Relaxed surfaces of HoPt (Pnma)

Miller indices refer to the conventional cell with roughly a = 7.0 Å, b = 4.5 Å, c = 5.5 Å. A slab's termination, or an adsorbate's site, needn't be the most stable one. Unless it was free, the lattice is the bulk crystal's, which may come from another functional.

A (210) slab with N added as an adsorbate (12 Ho, 1 N and 12 Pt atoms), relaxed in RPBE with the first 12 atoms held:
25
Lattice="5.6111 0 0 0 11.5086 0 0 0 21.8376" pbc="T T F"
Ho 3.67 2.175 6.646
Pt 4.739 4.971 6.616
Ho 4.746 7.929 6.646
Pt 3.678 10.725 6.616
Pt 0.947 2.75 7.274
Ho 2.006 5.55 7.27
Pt 1.859 8.505 7.274
Ho 0.799 11.305 7.27
Pt 4.761 1.466 9.189
Pt 3.655 7.22 9.189
Ho 4.85 4.451 9.397
Ho 3.567 10.205 9.397
Ho 0.758 7.846 9.947
Ho 2.066 2.094 10.011
Pt 1.968 5.102 10.119
Pt 0.826 10.833 10.084
Pt 4.623 9.456 11.96
Pt 3.807 3.871 12.051
Ho 3.574 6.762 12.083
Ho 4.865 0.928 12.25
Ho 0.886 4.442 12.69
Pt 0.81 7.322 12.748
Ho 1.819 10.102 12.825
Pt 2.134 1.896 12.858
N 0.965 0.433 13.506

A (210) slab (12 Ho and 12 Pt atoms), relaxed in RPBE with the first 12 atoms held:
24
Lattice="5.6111 0 0 0 11.5086 0 0 0 21.8376" pbc="T T F"
Ho 3.67 2.175 6.646
Pt 4.739 4.971 6.616
Ho 4.746 7.929 6.646
Pt 3.678 10.725 6.616
Pt 0.947 2.75 7.274
Ho 2.006 5.55 7.27
Pt 1.859 8.505 7.274
Ho 0.799 11.305 7.27
Pt 4.761 1.466 9.189
Pt 3.655 7.22 9.189
Ho 4.85 4.451 9.397
Ho 3.567 10.205 9.397
Ho 2.043 2.112 9.941
Ho 0.763 7.866 9.941
Pt 1.957 5.098 10.15
Pt 0.849 10.853 10.15
Ho 4.81 1.012 12.072
Pt 3.752 3.809 12.061
Ho 3.607 6.766 12.071
Pt 4.665 9.563 12.061
Pt 1.934 1.587 12.72
Ho 0.867 4.388 12.692
Pt 0.872 7.341 12.72
Ho 1.939 10.142 12.692
